Relaxed point defects in GaAl3O6 (P-1)

Each is one defect in a periodic cell, named by the atoms that it adds and removes. Nearby atoms may have rearranged, and its site needn't be the most stable one. Unless it was free, the lattice is the bulk crystal's, which may come from another functional.

Al in place of one Ga atom (Al37Ga11O72), loosely relaxed in r2SCAN:
120
Lattice="-4.2164 7.3275 5.7724 -11.3399 -0.0012 -0.0014 2.9053 -2.9344 11.5453" pbc="T T T"
O -9.869 0.004 0.053
Al -7.023 -0.006 1.825
Al -1.321 0.005 1.827
O -11.473 1.465 1.867
O -5.868 1.465 1.912
O -8.396 1.477 2.002
O -2.656 1.48 2.026
O -7.229 -0.009 3.727
O -1.54 -0.009 3.731
O -4.034 -0.001 3.843
O -12.833 2.937 3.772
O -7.182 2.934 3.768
O -9.712 -0.008 3.85
Al -8.559 1.465 3.923
Al -2.873 1.468 3.932
O -9.734 2.932 3.928
O -4.059 2.929 3.923
Al -8.547 4.391 3.927
Al -2.874 4.392 3.927
Ga -5.641 -0.005 4.715
Ga 0.032 -0.006 4.736
Al -11.304 2.929 4.724
Al -5.64 2.925 4.709
Ga -11.3 5.854 4.727
Ga -5.64 5.854 4.729
O -5.692 1.513 5.749
O -8.42 -1.414 5.783
O -2.749 -1.414 5.78
O -8.419 1.408 5.781
O -2.743 1.413 5.785
O -11.36 1.516 5.758
O -11.352 4.339 5.759
O -5.688 4.332 5.753
O -8.422 4.449 5.783
O -2.747 4.457 5.781
O -8.418 7.275 5.789
Al -8.469 -0.003 6.822
Al -2.8 -0.003 6.821
Ga -8.468 2.929 6.811
Ga -2.798 2.938 6.814
Al -14.137 5.874 6.812
Al -8.469 5.859 6.824
Al -5.562 -1.463 7.61
Al 0.111 -1.464 7.614
O -10.044 -0.003 7.615
O -4.374 -0.003 7.612
Al -11.227 1.46 7.608
Al -5.56 1.456 7.605
Al -11.229 4.4 7.613
Al -5.559 4.399 7.609
O -10.045 5.861 7.614
O -4.373 5.859 7.603
O -10.066 2.929 7.695
O -4.401 2.927 7.69
O -6.932 -0.017 7.763
O -1.262 -0.017 7.762
O -6.886 2.937 7.805
O -1.215 2.945 7.803
O -12.602 5.846 7.758
O -6.93 5.841 7.762
O -11.437 1.448 9.511
O -5.768 1.442 9.518
O -5.72 -1.453 9.553
O -0.053 -1.454 9.551
O -8.246 1.451 9.644
O -2.581 1.463 9.62
O -11.39 4.411 9.55
O -5.718 4.409 9.55
O -8.281 -1.471 9.698
O -2.608 -1.469 9.698
Al -7.089 -0.018 9.718
Al -1.423 -0.009 9.703
Al -7.094 2.927 9.709
Al -1.424 2.932 9.709
O -8.276 4.391 9.701
O -2.608 4.393 9.7
Al -12.766 5.854 9.701
Al -7.09 5.854 9.696
Al -4.181 -1.468 10.489
Al 1.485 -1.468 10.492
Ga -9.857 1.461 10.503
Ga -4.179 1.463 10.498
Al -9.852 4.396 10.49
Al -4.181 4.395 10.491
O -4.239 -2.884 11.521
O 1.426 -2.884 11.524
O -9.908 -0.058 11.527
O -4.231 -0.056 11.525
O -9.908 2.984 11.528
O -4.235 2.982 11.528
O -9.902 5.809 11.525
O -4.231 5.803 11.533
O -6.97 -0.009 11.596
O -1.301 0.05 11.559
O -6.958 2.863 11.56
O -1.292 2.876 11.562
Al -7.013 -1.467 12.584
Ga -1.348 -1.466 12.592
Al -7.016 1.442 12.589
Al -1.346 1.461 12.597
Ga -12.681 4.397 12.59
Ga -7.012 4.392 12.583
Al -9.759 -0.008 13.378
Al -4.119 0.001 13.376
O -8.591 1.464 13.382
O -2.922 1.461 13.389
Al -9.775 2.926 13.381
Al -4.103 2.924 13.379
O -5.479 1.446 13.532
O 0.192 1.453 13.539
O -8.615 4.396 13.461
O -2.944 4.394 13.467
O -11.1 4.408 13.579
O -5.431 4.407 13.576
O -9.984 2.918 15.292
O -4.315 2.909 15.283
O -6.799 2.926 15.393
O -1.123 2.934 15.416
Al -11.308 4.403 15.496
Al -5.642 4.396 15.481

Al in place of one Ga atom (Al37Ga11O72, charge +2), loosely relaxed in r2SCAN:
120
Lattice="-4.2164 7.3275 5.7724 -11.3399 -0.0012 -0.0014 2.9053 -2.9344 11.5453" pbc="T T T"
O -9.876 -0.005 0.04
O -11.613 1.715 1.353
Al -1.512 -0.103 1.779
Al -7.025 -0.013 1.835
O -5.875 1.47 1.932
O -8.412 1.495 1.983
O -2.665 1.489 2.052
O -7.253 0.003 3.727
O -1.517 0.037 3.679
O -9.753 0.019 3.794
O -12.821 2.935 3.816
O -7.203 2.932 3.765
O -4.036 -0.009 3.856
Al -8.574 1.472 3.917
O -9.776 2.92 3.887
O -4.056 2.934 3.939
Al -8.572 4.383 3.917
Al -2.893 1.452 3.966
Al -2.915 4.422 3.988
Ga -5.658 -0.004 4.709
Ga 0.023 -0.008 4.74
Al -5.655 2.898 4.705
Ga -5.665 5.771 4.697
Al -11.291 2.932 4.776
Ga -11.314 5.851 4.752
O -8.443 -1.401 5.774
O -2.73 -1.399 5.778
O -8.441 1.415 5.774
O -2.73 1.417 5.799
O -11.355 1.506 5.774
O -5.694 1.502 5.752
O -11.353 4.339 5.795
O -5.705 4.295 5.759
O -8.458 4.431 5.776
O -2.756 4.47 5.814
O -8.434 7.271 5.805
Al -8.466 0.005 6.818
Al -2.789 0.002 6.833
Ga -8.471 2.924 6.822
Ga -2.79 2.939 6.832
Al -8.516 5.84 6.813
Al -14.159 5.889 6.844
Al 0.115 -1.455 7.619
Al -5.545 -1.449 7.604
O -10.03 0.001 7.64
O -4.36 0.001 7.625
Al -11.236 1.444 7.604
Al -5.543 1.459 7.599
Al -11.238 4.393 7.645
Al -5.56 4.376 7.607
O -10.061 5.856 7.643
O -4.421 5.896 7.585
O -4.393 2.931 7.699
O -6.922 -0.017 7.759
O -1.249 -0.015 7.779
O -10.057 2.908 7.753
O -6.889 2.934 7.812
O -1.208 2.924 7.831
O -6.981 5.822 7.767
O -12.615 5.851 7.768
O -0.082 1.41 9.54
O -5.75 1.456 9.507
O -5.725 4.424 9.547
O -5.699 -1.458 9.558
O -0.018 -1.427 9.579
O -8.209 1.427 9.637
O -11.405 4.408 9.565
O -8.237 -1.478 9.695
O -2.573 -1.468 9.721
Al -7.036 -0.017 9.676
Al -1.408 -0.018 9.721
O -2.556 1.454 9.666
Al -7.052 2.947 9.714
Al -1.456 2.958 9.726
O -8.286 4.375 9.714
O -2.629 4.409 9.685
Al -7.118 5.839 9.712
Al -12.789 5.87 9.695
Ga -9.817 1.625 10.318
Al 1.526 -1.635 10.408
Al -4.15 -1.47 10.483
Ga -4.177 1.465 10.507
Al -9.864 4.427 10.496
Al -4.19 4.403 10.496
O -4.249 -2.876 11.532
O -4.191 -0.062 11.528
O -6.892 0.073 11.53
O -9.916 2.975 11.515
O -4.236 2.992 11.533
O -9.907 5.822 11.531
O -4.226 5.809 11.541
O -1.154 0.052 11.583
O -6.964 2.886 11.559
O -1.298 2.896 11.568
O -9.54 -0.457 11.821
Al -6.86 -1.415 12.399
Ga -1.369 -1.468 12.605
Al -7.028 1.475 12.593
Al -1.364 1.48 12.592
Ga -12.689 4.417 12.594
Ga -6.995 4.41 12.586
Al -4.121 0.014 13.383
O -8.626 1.481 13.37
O -2.925 1.465 13.394
Al -4.113 2.934 13.381
Al -9.765 2.97 13.384
O -5.491 1.448 13.529
O -8.606 4.411 13.451
O -2.934 4.405 13.513
Al -9.905 0.145 13.554
O 0.167 1.471 13.557
O -11.09 4.407 13.57
O -5.423 4.423 13.593
O -9.991 2.913 15.299
O -4.341 2.898 15.278
O -6.822 2.922 15.396
O -1.138 2.941 15.416
Al -11.287 4.384 15.473
Al -5.653 4.376 15.493
O -2.842 4.349 17.27
